Relaxed point defects in N2GaIn (P-4m2)

Each is one defect in a periodic cell, named by the atoms that it adds and removes. Nearby atoms may have rearranged, and its site needn't be the most stable one. Unless it was free, the lattice is the bulk crystal's, which may come from another functional.

One Ga vacancy (Ga31In32N64, charge -3), loosely relaxed in r2SCAN:
127
Lattice="6.6857 6.6857 0 -6.6857 6.6857 0 0 0 19.1322" pbc="T T T"
N -3.349 3.361 0.031
N 3.353 3.362 0.032
N -3.333 6.664 0.032
N 0.001 6.68 0.02
N 3.336 6.665 0.031
N 0.002 10.032 0.02
Ga 0.001 1.67 1.016
Ga 0.001 5 1.043
Ga -3.35 8.356 1.02
Ga 3.353 8.356 1.02
Ga 0.001 11.712 1.044
Ga -3.342 5.013 1.056
Ga 3.344 5.013 1.056
Ga 0.001 8.356 1.052
N -1.666 1.67 2.121
N 1.669 1.67 2.122
N -1.664 5.009 2.139
N 1.666 5.009 2.139
N -1.673 8.356 2.128
N 1.675 8.356 2.127
N -1.664 11.704 2.14
N 1.667 11.703 2.139
Ga -1.668 3.336 3.169
Ga 1.671 3.336 3.169
Ga -5.015 6.69 3.169
Ga -1.671 6.685 3.168
Ga 1.673 6.685 3.168
Ga 5.017 6.69 3.169
Ga -1.671 10.028 3.168
Ga 1.673 10.028 3.168
N 0.001 0.003 4.238
N -3.341 3.341 4.235
N 0.001 3.339 4.237
N -3.342 6.686 4.236
N 0.001 6.686 4.235
N 3.344 6.686 4.235
N -3.342 10.027 4.235
N 0.001 10.026 4.236
In 0.001 1.671 5.571
In -3.342 5.013 5.569
In 0.001 5.013 5.566
In 3.344 5.014 5.569
In -3.342 8.356 5.57
In 0.001 8.356 5.568
In 3.344 8.356 5.57
In 0.001 11.699 5.566
N -1.669 1.671 6.898
N 1.671 1.671 6.898
N -5.015 5.015 6.899
N -1.669 5.013 6.898
N 1.671 5.013 6.898
N -1.669 8.356 6.896
N 1.671 8.356 6.896
N -1.669 11.701 6.898
In -1.666 3.34 8.242
In 1.667 3.34 8.242
In -5.02 6.688 8.242
In -1.67 6.686 8.24
In 1.67 6.687 8.24
In 5.019 6.688 8.242
In -1.669 10.027 8.239
In 1.67 10.026 8.239
N -3.345 6.696 9.548
N 3.345 6.695 9.548
N -3.345 10.017 9.547
N 3.345 10.018 9.548
N 0 0.007 9.567
N 0 3.335 9.566
N 0 6.682 9.558
N 0 10.031 9.558
In 0.001 1.671 10.938
In -3.344 5.014 10.89
In 0 5.009 10.924
In 3.341 5.013 10.891
In -3.343 8.357 10.918
In 0 8.356 10.907
In 3.342 8.356 10.917
In 0 11.704 10.924
N -4.996 5.016 12.196
N -1.691 5.013 12.194
N 1.69 5.011 12.197
N 4.994 5.014 12.194
N -5.004 8.357 12.235
N -1.667 8.356 12.221
N 1.667 8.356 12.222
N 5.002 8.357 12.232
In -1.655 3.336 13.611
In 1.654 3.334 13.615
In -5.032 6.693 13.615
In -1.658 6.665 13.559
In 1.658 6.665 13.559
In 5.029 6.692 13.61
In -1.658 10.048 13.559
In 1.658 10.047 13.559
N -0.002 3.583 14.779
N -0.003 13.127 14.777
N -3.312 6.685 14.894
N 0 6.742 14.894
N 3.313 6.685 14.893
N -3.312 10.027 14.893
N 0 9.968 14.894
N 3.313 10.028 14.892
Ga -3.342 5.013 15.949
Ga 0.001 5.046 15.925
Ga 3.343 5.013 15.949
Ga 0.001 11.665 15.923
Ga -3.332 8.356 15.986
Ga 0.001 8.356 15.962
Ga 3.332 8.356 15.982
N -1.672 5.026 17.021
N 1.674 5.026 17.021
N -1.633 8.356 17.04
N 1.636 8.356 17.039
N -1.672 11.685 17.02
N 1.674 11.685 17.02
N -4.827 8.356 17.103
N 4.825 8.356 17.105
Ga -1.653 3.298 18.003
Ga 1.657 3.296 18.004
Ga -5.029 6.729 18.003
Ga 5.032 6.727 18.003
Ga -1.679 6.682 18.074
Ga 1.681 6.681 18.074
Ga -1.679 10.03 18.074
Ga 1.681 10.031 18.074
N 0.001 3.345 19.129
N 0.001 13.366 19.128

One Ga vacancy (Ga31In32N64, charge -2, atomic moments summing to 0.7 μB), loosely relaxed in r2SCAN:
127
Lattice="6.6857 6.6857 0 -6.6857 6.6857 0 0 0 19.1322" pbc="T T T"
N -3.345 3.353 0.02
N 3.346 3.35 0.018
N -3.339 6.676 0.018
N 0.001 6.682 0.02
N 3.34 6.673 0.019
N 0.001 10.031 0.02
Ga 0.001 1.67 1.027
Ga 0.001 5.002 1.047
Ga -3.349 8.356 1.039
Ga 3.352 8.356 1.037
Ga 0.001 11.711 1.048
Ga -3.342 5.014 1.056
Ga 3.343 5.012 1.056
Ga 0.001 8.356 1.059
N -1.665 1.67 2.119
N 1.667 1.671 2.119
N -5.018 5.017 2.13
N -1.666 5.011 2.129
N 1.668 5.01 2.13
N -1.673 8.356 2.126
N 1.676 8.356 2.126
N -1.667 11.702 2.129
Ga -1.669 3.338 3.172
Ga 1.671 3.338 3.173
Ga -5.015 6.689 3.173
Ga -1.671 6.684 3.174
Ga 1.673 6.684 3.173
Ga 5.016 6.689 3.173
Ga -1.671 10.029 3.174
Ga 1.672 10.029 3.173
N 0.001 0.001 4.234
N -3.342 3.341 4.233
N 0.001 3.34 4.234
N -3.342 6.686 4.233
N 0.001 6.686 4.233
N 3.344 6.686 4.233
N -3.342 10.027 4.233
N 0.001 10.027 4.234
In 0 1.671 5.569
In -3.343 5.014 5.568
In 0.001 5.013 5.566
In 3.344 5.014 5.568
In -3.342 8.356 5.57
In 0.001 8.356 5.568
In 3.344 8.356 5.569
In 0 11.7 5.567
N -1.671 1.672 6.895
N 1.671 1.671 6.895
N -5.015 5.015 6.895
N -1.671 5.013 6.894
N 1.672 5.012 6.895
N 5.016 5.015 6.897
N -1.669 8.356 6.895
N 1.671 8.356 6.896
In -1.668 3.341 8.236
In 1.668 3.341 8.236
In -5.019 6.687 8.236
In -1.674 6.684 8.234
In 1.672 6.684 8.234
In 5.016 6.689 8.236
In -1.672 10.027 8.234
In 1.673 10.029 8.234
N -0.001 0.007 9.562
N 0.001 3.335 9.561
N -3.346 6.69 9.551
N -0.001 6.68 9.554
N 3.343 6.691 9.552
N -3.344 10.022 9.552
N 0.001 10.034 9.554
N 3.344 10.023 9.551
In -0.001 1.672 10.928
In -3.342 5.014 10.895
In 0 5.006 10.912
In 3.342 5.014 10.895
In -3.352 8.356 10.91
In -0.001 8.356 10.894
In 3.351 8.357 10.911
In 0.001 11.707 10.913
N -5.003 5.019 12.208
N -1.682 5.006 12.208
N 1.682 5.008 12.208
N 5.003 5.02 12.208
N -5.008 8.356 12.238
N -1.67 8.356 12.213
N 1.669 8.356 12.213
N 5.007 8.356 12.239
In -1.643 3.332 13.615
In 1.645 3.333 13.614
In -5.041 6.694 13.614
In -1.664 6.672 13.552
In 1.665 6.674 13.552
In 5.043 6.694 13.615
In -1.664 10.039 13.552
In 1.665 10.039 13.552
N 0.002 3.53 14.843
N 0.002 13.179 14.842
N -3.317 6.681 14.894
N 0 6.733 14.887
N 3.318 6.682 14.893
N -3.317 10.029 14.894
N 0 9.977 14.886
N 3.318 10.029 14.894
Ga 3.344 5.014 15.95
Ga 0.001 5.056 15.935
Ga 0.001 11.654 15.934
Ga -3.341 5.012 15.95
Ga -3.297 8.355 15.951
Ga 0 8.356 15.955
Ga 3.302 8.355 15.955
N -1.673 5.03 17.021
N 1.676 5.031 17.02
N -1.635 8.356 17.038
N 1.636 8.356 17.037
N -1.673 11.681 17.021
N 1.676 11.679 17.02
N -4.798 8.356 17.108
N 4.802 8.356 17.108
Ga -1.658 3.323 18.016
Ga 1.658 3.328 18.016
Ga -5.027 6.698 18.016
Ga 5.028 6.701 18.015
Ga -1.674 6.684 18.076
Ga 1.676 6.685 18.077
Ga -1.674 10.028 18.076
Ga 1.676 10.026 18.077
N 0.001 3.342 19.12
N -6.685 6.684 19.119

One In vacancy (Ga32In31N64, charge -3), relaxed in r2SCAN:
127
Lattice="6.6857 6.6857 0 -6.6857 6.6857 0 0 0 19.1322" pbc="T T T"
N 0 0.001 0.004
N -3.342 3.342 0.004
N 0 3.341 0.004
N 3.342 3.342 0.004
N -3.344 6.686 0.004
N 0 6.686 0.005
N 3.343 6.686 0.004
N 0 10.028 0.005
Ga 0 1.671 1.06
Ga -3.343 5.014 1.06
Ga 0 5.013 1.059
Ga 3.343 5.014 1.06
Ga -3.345 8.357 1.06
Ga 0 8.357 1.059
Ga 3.344 8.357 1.061
Ga 0 11.701 1.059
N -1.67 1.672 2.116
N 1.669 1.672 2.116
N -5.015 5.015 2.115
N -1.671 5.014 2.115
N 1.671 5.014 2.115
N 5.015 5.015 2.115
N -1.672 8.357 2.111
N 1.671 8.357 2.111
Ga -1.67 3.342 3.188
Ga 1.67 3.342 3.188
Ga -5.016 6.687 3.188
Ga -1.67 6.687 3.185
Ga 1.669 6.687 3.185
Ga 5.015 6.687 3.188
Ga -1.67 10.027 3.185
Ga 1.669 10.028 3.185
N 0 3.346 4.227
N -3.341 6.691 4.215
N -0.001 6.692 4.224
N 3.34 6.692 4.215
N -3.342 10.024 4.215
N -0.001 10.024 4.224
N 3.34 10.024 4.215
N 0 13.37 4.227
In -0.001 1.672 5.591
In -3.344 5.015 5.573
In -0.002 5.02 5.593
In 3.341 5.015 5.572
In -3.327 8.357 5.586
In -0.001 8.358 5.597
In 3.325 8.358 5.587
In -0.001 11.696 5.594
N -5.002 5.002 6.876
N -1.686 5.028 6.877
N 1.683 5.03 6.876
N 4.999 5 6.875
N -4.998 8.359 6.873
N -1.667 8.357 6.915
N 1.664 8.359 6.915
N 4.996 8.356 6.873
In -1.644 3.336 8.253
In 1.644 3.34 8.252
In -5.045 6.693 8.253
In -1.657 6.67 8.269
In 1.653 6.673 8.269
In 5.04 6.69 8.253
In -1.655 10.043 8.269
In 1.655 10.045 8.27
N 0 3.352 9.482
N -0.003 13.363 9.483
N -3.345 6.689 9.557
N -0.002 6.664 9.602
N 3.34 6.687 9.556
N -3.343 10.025 9.557
N 3.342 10.027 9.557
N -0.001 10.05 9.602
In 0 4.858 10.885
In -3.344 5.015 10.896
In 3.343 5.014 10.896
In -3.512 8.357 10.914
In -0.001 8.357 10.906
In 3.506 8.357 10.911
In 0 11.856 10.884
N -1.671 5.017 12.234
N 1.67 5.017 12.234
N -1.706 8.357 12.197
N 1.704 8.356 12.198
N -1.67 11.696 12.234
N 1.67 11.696 12.234
N -1.647 1.671 12.296
N 1.637 1.671 12.294
In -1.663 3.315 13.534
In 1.663 3.313 13.534
In -5.022 6.714 13.534
In -1.687 6.699 13.526
In 1.685 6.698 13.527
In 5.023 6.713 13.534
In -1.686 10.015 13.527
In 1.685 10.015 13.527
N -3.351 3.352 14.924
N 0 3.357 14.927
N 3.351 3.352 14.923
N -3.335 6.675 14.924
N -0.001 6.689 14.895
N 3.335 6.676 14.923
N 0 10.024 14.896
N 0 13.357 14.926
Ga 0 1.671 15.931
Ga -3.343 5.014 15.945
Ga 0 5.018 15.937
Ga 3.343 5.014 15.944
Ga -3.341 8.357 15.932
Ga 0 8.357 15.932
Ga 3.341 8.357 15.933
Ga 0 11.696 15.937
N -1.672 1.671 17.021
N 1.672 1.671 17.021
N -1.669 5.016 17.029
N 1.668 5.016 17.029
N -1.668 8.357 17.024
N 1.668 8.357 17.024
N -1.669 11.698 17.029
N 1.668 11.698 17.03
Ga -1.671 3.342 18.063
Ga 1.67 3.342 18.063
Ga -5.015 6.686 18.063
Ga -1.671 6.686 18.065
Ga 1.671 6.686 18.065
Ga 5.015 6.686 18.063
Ga -1.672 10.028 18.065
Ga 1.671 10.028 18.065

One In vacancy (Ga32In31N64, charge -2, atomic moments summing to 0.7 μB), loosely relaxed in r2SCAN:
127
Lattice="6.6857 6.6857 0 -6.6857 6.6857 0 0 0 19.1322" pbc="T T T"
N 0 0.002 0.002
N -3.343 3.342 0.003
N 0 3.34 0.002
N 3.342 3.342 0.003
N -3.343 6.686 0.003
N 0 6.685 0.004
N 3.343 6.687 0.003
N 0 10.029 0.004
Ga 0 1.671 1.057
Ga -3.343 5.014 1.056
Ga 0 5.012 1.054
Ga 3.342 5.014 1.056
Ga -3.344 8.357 1.057
Ga 0 8.357 1.054
Ga 3.343 8.357 1.057
Ga 0 11.702 1.055
N -1.671 1.672 2.118
N 1.67 1.672 2.118
N -5.015 5.016 2.116
N -1.671 5.013 2.116
N 1.67 5.013 2.116
N 5.015 5.016 2.116
N -1.671 8.357 2.113
N 1.67 8.357 2.114
Ga -1.671 3.343 3.182
Ga 1.67 3.343 3.183
Ga -5.016 6.686 3.183
Ga -1.668 6.686 3.178
Ga 1.668 6.686 3.178
Ga 5.014 6.686 3.182
Ga -1.669 10.028 3.178
Ga 1.668 10.029 3.178
N -0.001 3.348 4.229
N -3.339 6.688 4.218
N -0.001 6.692 4.229
N 3.338 6.689 4.218
N -3.339 10.026 4.218
N -0.001 10.024 4.228
N 3.338 10.027 4.218
N -0.001 13.367 4.228
In -0.001 1.671 5.576
In -3.344 5.015 5.568
In -0.002 5.02 5.587
In 3.342 5.015 5.567
In -3.32 8.357 5.574
In -0.001 8.358 5.595
In 3.318 8.358 5.573
In -0.001 11.696 5.587
N -1.683 5.028 6.887
N 1.681 5.028 6.886
N -4.997 8.357 6.865
N -1.666 8.358 6.924
N 1.664 8.358 6.923
N 4.994 8.357 6.866
N -1.683 11.687 6.887
N 1.68 11.688 6.887
In -1.685 3.332 8.227
In 1.682 3.332 8.226
In -5.004 6.697 8.227
In 5.001 6.697 8.227
In -1.661 6.674 8.274
In 1.658 6.674 8.272
In -1.661 10.042 8.274
In 1.658 10.042 8.273
N -0.001 3.371 9.447
N -0.001 13.343 9.448
N 3.34 3.34 9.564
N -0.001 6.633 9.61
N -3.346 6.689 9.564
N 3.343 6.69 9.564
N 3.342 10.025 9.564
N -0.001 10.082 9.611
In -0.001 4.845 10.931
In -3.344 5.014 10.906
In 3.342 5.015 10.906
In -3.504 8.357 10.93
In -0.001 8.357 10.916
In 3.501 8.357 10.93
In -0.001 11.868 10.932
N -5.011 5.015 12.241
N -1.676 5.012 12.24
N 1.674 5.012 12.24
N 5.01 5.016 12.241
N -1.704 8.357 12.197
N 1.701 8.357 12.197
N -1.617 1.67 12.274
N 1.614 1.671 12.274
In -1.664 3.301 13.542
In 1.663 3.301 13.543
In -5.022 6.726 13.543
In -1.685 6.698 13.536
In 1.684 6.698 13.537
In 5.022 6.727 13.543
In -1.685 10.015 13.537
In 1.684 10.015 13.537
N -3.35 3.351 14.92
N -0.001 3.356 14.924
N 3.349 3.352 14.92
N -3.336 6.676 14.92
N -0.001 6.689 14.894
N 3.335 6.676 14.919
N -0.001 10.025 14.895
N -0.001 13.358 14.925
Ga -0.001 1.671 15.935
Ga -3.343 5.014 15.946
Ga 0 5.017 15.939
Ga 3.342 5.014 15.946
Ga -3.34 8.357 15.935
Ga -0.001 8.357 15.936
Ga 3.339 8.357 15.935
Ga 0 11.697 15.94
N -1.669 5.016 17.026
N 1.669 5.016 17.026
N -5.013 8.357 17.018
N -1.669 8.357 17.022
N 1.668 8.357 17.021
N 5.012 8.357 17.018
N -1.67 11.698 17.027
N 1.669 11.698 17.026
Ga -1.671 3.342 18.062
Ga 1.671 3.342 18.061
Ga -5.015 6.686 18.062
Ga -1.671 6.686 18.064
Ga 1.671 6.686 18.063
Ga 5.014 6.686 18.062
Ga -1.671 10.028 18.064
Ga 1.671 10.028 18.064

One interstitial N atom (Ga32In32N65, charge +1, atomic moments summing to 1.5 μB), loosely relaxed in r2SCAN:
129
Lattice="6.6857 6.6857 0 -6.6857 6.6857 0 0 0 19.1322" pbc="T T T"
N 0.01 0.012 0
N -3.333 3.353 0.001
N 0.009 3.353 0.002
N 3.352 3.353 0
N -3.334 6.696 -0.001
N 0.01 6.696 0.001
N 3.353 6.697 -0.001
N 0.01 10.04 0.002
Ga 0.008 1.679 1.055
Ga -3.334 5.025 1.055
Ga 0.009 5.026 1.054
Ga 3.353 5.026 1.055
Ga -3.334 8.366 1.055
Ga 0.01 8.367 1.054
Ga 3.352 8.367 1.056
Ga 0.011 11.714 1.054
N -1.662 1.682 2.113
N 1.678 1.678 2.111
N -5.005 5.029 2.113
N -1.661 5.027 2.111
N 1.68 5.03 2.109
N 5.027 5.034 2.109
N -1.661 8.368 2.11
N 1.68 8.369 2.111
Ga 1.676 3.353 3.148
Ga -1.651 10.047 3.148
Ga -1.656 3.354 3.158
Ga -5.005 6.697 3.168
Ga -1.657 6.697 3.163
Ga 1.679 6.7 3.165
Ga 5.024 6.699 3.169
Ga 1.679 10.041 3.158
N 0.01 0.015 4.227
N -3.331 3.357 4.202
N 0.012 3.354 4.214
N 3.356 3.359 4.177
N -3.331 6.696 4.218
N 0.01 6.699 4.222
N 3.352 6.704 4.221
N 0.012 10.045 4.216
In 0.027 1.688 5.548
In -3.323 5.013 5.53
In 0.002 5.022 5.546
In 3.309 5.005 5.512
In -3.283 8.396 5.506
In 0.026 8.375 5.546
In 3.35 8.387 5.533
In -0.002 11.712 5.548
N 1.728 1.754 6.837
N -1.7 11.641 6.842
N -1.651 1.688 6.883
N -5.007 5.026 6.879
N -1.668 5.008 6.885
N 1.671 5.04 6.889
N -1.646 8.355 6.884
N 1.695 8.396 6.888
In -4.703 6.744 8.045
In 4.779 6.652 8.057
In -1.672 3.35 8.234
In 1.663 3.376 8.233
In -1.578 6.681 8.203
In 1.641 6.718 8.204
In -1.671 10.013 8.233
In 1.67 10.056 8.238
N -3.342 3.349 9.563
N 3.339 3.345 9.564
N -0.008 3.446 9.571
N -3.229 6.682 9.559
N 0.03 6.711 9.566
N 3.294 6.696 9.56
N -6.172 7.192 9.566
N 0.002 9.976 9.568
N -0.398 12.957 9.553
In -3.353 5.019 10.892
In 3.311 5.021 10.895
In -0.023 5.101 10.925
In 0.045 8.325 10.924
In -3.294 8.354 10.894
In 3.376 8.362 10.891
In 0.072 1.974 11.088
In -0.05 11.461 11.071
N -1.652 1.683 12.248
N -5.012 5.033 12.246
N -1.696 5.021 12.245
N 1.653 5.039 12.244
N -1.632 8.358 12.242
N 1.72 8.378 12.243
N 4.939 4.992 12.286
N -4.914 8.413 12.295
In -1.673 3.365 13.603
In 1.708 3.404 13.627
In -5.001 6.711 13.585
In -1.667 6.69 13.588
In 1.688 6.709 13.587
In 5.023 6.688 13.584
In -1.682 9.999 13.619
In 1.697 10.035 13.598
N -3.332 3.355 14.929
N 0.009 3.354 14.915
N -6.675 6.695 14.906
N -3.335 6.697 14.919
N 0.011 6.696 14.911
N 3.357 6.698 14.918
N 0.015 10.038 14.912
N -3.328 10.042 14.956
Ga 0.009 1.68 15.965
Ga -3.333 5.029 15.974
Ga 0.01 5.028 15.969
Ga 3.359 5.035 15.985
Ga -3.335 8.361 15.984
Ga 0.013 8.364 15.968
Ga 3.353 8.365 15.973
Ga 0.013 11.71 15.965
N -1.66 1.681 17.02
N 1.676 1.678 17.022
N -5.005 5.024 17.02
N -1.66 5.024 17.022
N 1.681 5.025 17.023
N -1.657 8.366 17.023
N 1.681 8.366 17.022
N -1.653 11.713 17.023
Ga -1.662 3.352 18.077
Ga 1.679 3.351 18.077
Ga -5.007 6.694 18.078
Ga -1.661 6.695 18.079
Ga 1.68 6.695 18.079
Ga 5.027 6.696 18.079
Ga -1.661 10.039 18.078
Ga 1.68 10.038 18.077

One interstitial N atom (Ga32In32N65, charge -1), loosely relaxed in r2SCAN:
129
Lattice="6.6857 6.6857 0 -6.6857 6.6857 0 0 0 19.1322" pbc="T T T"
Ga -0.001 1.679 1.044
Ga -3.323 5.015 1.004
Ga -0.001 5.012 1.009
Ga 3.324 5.017 1.008
Ga -3.321 8.388 1.007
Ga -0.001 8.39 1.011
Ga 3.319 8.387 1.009
Ga 0 11.723 1.042
N -4.986 5.017 2.047
N 1.698 1.698 2.053
N -1.659 5.014 2.066
N 1.656 5.015 2.066
N 4.988 5.021 2.054
N -1.657 8.388 2.067
N 1.655 8.386 2.068
N 4.988 8.379 2.056
Ga -4.82 6.7 3.095
Ga -1.612 6.701 3.124
Ga 1.605 6.7 3.126
Ga 4.812 6.701 3.106
Ga -1.677 3.348 3.162
Ga 1.676 3.349 3.163
Ga -1.672 10.054 3.164
Ga 1.671 10.054 3.162
N -0.001 3.338 4.206
N -3.346 3.362 4.215
N 3.345 3.362 4.216
N -3.188 6.708 4.185
N -0.005 6.69 4.201
N 3.179 6.707 4.19
N 0 10.043 4.213
N -5.924 6.673 4.568
N 5.917 6.676 4.588
In 0.004 5.025 5.548
In -3.391 5.064 5.542
In 3.397 5.062 5.546
In -3.386 8.352 5.548
In -0.003 8.351 5.549
In 3.375 8.353 5.55
In -0.004 1.73 5.641
In 0.003 11.636 5.665
N -1.679 5.034 6.874
N 1.684 5.025 6.876
N -1.68 8.366 6.881
N 1.673 8.362 6.883
N -1.711 1.734 6.98
N 1.698 1.72 6.976
N -4.975 4.978 6.989
N 4.98 4.981 6.993
In -5.011 6.697 8.24
In -1.675 6.696 8.21
In 1.668 6.688 8.208
In 5.002 6.704 8.237
In -1.683 3.404 8.259
In 1.692 3.39 8.255
In -1.685 9.996 8.268
In 1.692 9.992 8.267
N -0.005 0.015 9.574
N 3.342 3.348 9.612
N -3.337 3.351 9.612
N 0.005 3.382 9.579
N -3.328 6.694 9.576
N -0.003 6.701 9.555
N 3.321 6.696 9.576
N 0.004 10.021 9.586
In 0.002 1.695 10.882
In -3.345 5.03 10.906
In -0.002 5.043 10.899
In 3.343 5.029 10.903
In -3.348 8.355 10.907
In 0.001 8.356 10.903
In 3.345 8.357 10.908
In 0.002 11.71 10.886
N -1.662 1.68 12.231
N 1.664 1.686 12.233
N -5.02 5.032 12.231
N -1.67 5.029 12.237
N 1.669 5.036 12.236
N 5.019 5.027 12.23
N -1.671 8.365 12.236
N 1.671 8.369 12.238
In -1.671 3.353 13.552
In 1.669 3.359 13.551
In -5.02 6.701 13.553
In -1.672 6.697 13.559
In 1.67 6.702 13.56
In 5.019 6.696 13.553
In -1.671 10.041 13.551
In 1.67 10.046 13.551
N 0 0.013 14.893
N -3.344 3.357 14.89
N -0.001 3.354 14.893
N 3.342 3.357 14.889
N -3.346 6.7 14.891
N -0.001 6.699 14.895
N 3.345 6.7 14.89
N -0.001 10.045 14.891
Ga 0 1.681 15.938
Ga -3.345 5.029 15.937
Ga 0 5.026 15.936
Ga 3.343 5.029 15.937
Ga -3.345 8.37 15.937
Ga -0.001 8.372 15.935
Ga 3.342 8.37 15.937
Ga -0.001 11.717 15.938
N -1.672 1.681 16.987
N 1.671 1.681 16.988
N -5.015 5.035 16.988
N -1.671 5.029 16.986
N 1.67 5.029 16.988
N 5.014 5.036 16.987
N -1.671 8.375 16.986
N 1.669 8.375 16.987
Ga -1.667 3.351 18.036
Ga 1.666 3.352 18.038
Ga -1.668 6.702 18.041
Ga 1.667 6.702 18.042
Ga -1.669 10.051 18.037
Ga 1.666 10.05 18.039
Ga -5.015 6.701 18.055
Ga 5.013 6.701 18.054
N -0.001 0.016 19.105
N -0.001 3.342 19.089
N -3.342 3.357 19.07
N 3.342 3.359 19.072
N -3.334 6.702 19.094
N -0.001 6.702 19.095
N 3.334 6.702 19.095
N -0.002 10.059 19.088

One interstitial N atom (Ga32In32N65, charge +2, atomic moments summing to 0.7 μB), loosely relaxed in r2SCAN:
129
Lattice="6.6857 6.6857 0 -6.6857 6.6857 0 0 0 19.1322" pbc="T T T"
N -0.002 3.341 0.003
N 3.342 3.343 0
N -0.001 6.685 0.001
N 6.685 6.685 0
N -0.001 10.03 0.003
N 3.342 10.028 0
Ga 0 1.668 1.048
Ga -3.345 5.016 1.048
Ga -0.001 5.015 1.046
Ga 3.343 5.016 1.048
Ga -3.344 8.355 1.047
Ga -0.001 8.356 1.046
Ga 3.343 8.355 1.048
Ga -0.001 11.703 1.048
N 1.671 1.67 2.102
N -5.017 5.02 2.103
N -1.671 5.018 2.099
N 1.67 5.016 2.098
N 5.014 5.017 2.103
N -1.672 8.356 2.098
N 1.669 8.354 2.099
N 5.016 8.352 2.102
Ga -1.662 3.341 3.124
Ga 1.666 3.344 3.13
Ga -5.012 6.689 3.148
Ga -1.665 6.689 3.142
Ga 1.664 6.684 3.142
Ga 5.012 6.685 3.148
Ga -1.667 10.028 3.13
Ga 1.661 10.03 3.125
N -0.001 0.002 4.206
N -3.343 3.343 4.156
N 3.342 3.345 4.181
N 0.002 3.353 4.198
N -3.338 6.692 4.206
N 0 6.688 4.21
N 3.337 6.683 4.206
N -0.003 10.021 4.198
In -0.005 1.682 5.509
In -3.29 4.986 5.478
In 0.007 5.015 5.535
In 3.321 4.995 5.505
In -3.32 8.38 5.505
In -0.006 8.36 5.535
In 3.291 8.387 5.48
In 0.005 11.693 5.507
N -1.702 1.766 6.81
N 1.702 11.608 6.807
N 1.667 1.692 6.855
N -1.666 5.033 6.887
N 1.677 4.993 6.887
N 1.667 8.342 6.887
N -1.676 8.383 6.888
N -1.666 11.685 6.855
In -4.697 6.633 7.95
In 4.691 6.742 7.952
In 1.681 3.331 8.23
In -1.668 3.371 8.225
In -1.623 6.709 8.204
In 1.618 6.666 8.203
In -1.673 10.046 8.23
In 1.677 10.005 8.225
N -0.42 0.429 9.56
N -3.338 3.345 9.564
N 0.008 3.365 9.576
N -6.263 6.264 9.565
N -3.328 6.692 9.555
N -0.003 6.688 9.564
N 3.32 6.684 9.555
N -3.338 10.03 9.565
N 0.002 10.014 9.575
In -3.314 5.014 10.905
In 3.361 5.009 10.902
In 0.025 5.067 10.926
In -0.023 8.311 10.925
In -3.36 8.367 10.902
In 3.313 8.364 10.906
In -0.059 1.996 11.179
In 0.061 11.382 11.181
N -1.651 5.017 12.241
N 1.697 5.009 12.242
N -1.696 8.36 12.241
N 1.651 8.354 12.243
N -4.914 4.986 12.322
N 4.999 5.017 12.273
N -5 8.354 12.273
N 4.916 8.385 12.32
In 1.691 3.365 13.626
In -5.007 6.683 13.623
In -1.674 6.69 13.595
In 1.672 6.68 13.595
In 5.004 6.688 13.622
In -1.694 10.004 13.625
In -1.701 3.394 13.651
In 1.699 9.977 13.653
N 0.003 3.347 14.925
N -3.335 6.688 14.933
N -0.002 6.685 14.92
N 3.332 6.682 14.933
N 6.684 6.684 14.925
N -0.006 10.022 14.925
N 3.342 3.342 14.951
N 3.342 10.028 14.976
Ga 0 1.673 15.981
Ga -3.345 5.024 16.007
Ga 0.001 5.02 15.987
Ga 3.341 5.019 16.002
Ga -0.004 8.349 15.988
Ga 3.344 8.346 16.007
Ga -3.343 8.351 16.002
Ga -0.004 11.697 15.982
N -1.667 1.668 17.029
N 1.667 1.67 17.029
N -1.669 5.015 17.032
N 1.668 5.014 17.033
N -1.671 8.356 17.035
N 1.666 8.355 17.032
N -1.67 11.7 17.03
N 1.665 11.702 17.029
Ga -1.671 3.342 18.083
Ga 1.668 3.342 18.084
Ga -5.019 6.686 18.084
Ga -1.671 6.685 18.086
Ga 1.669 6.685 18.085
Ga 5.017 6.684 18.084
Ga -1.671 10.029 18.084
Ga 1.668 10.029 18.083
N -3.345 6.685 19.13
N 3.343 6.686 19.13
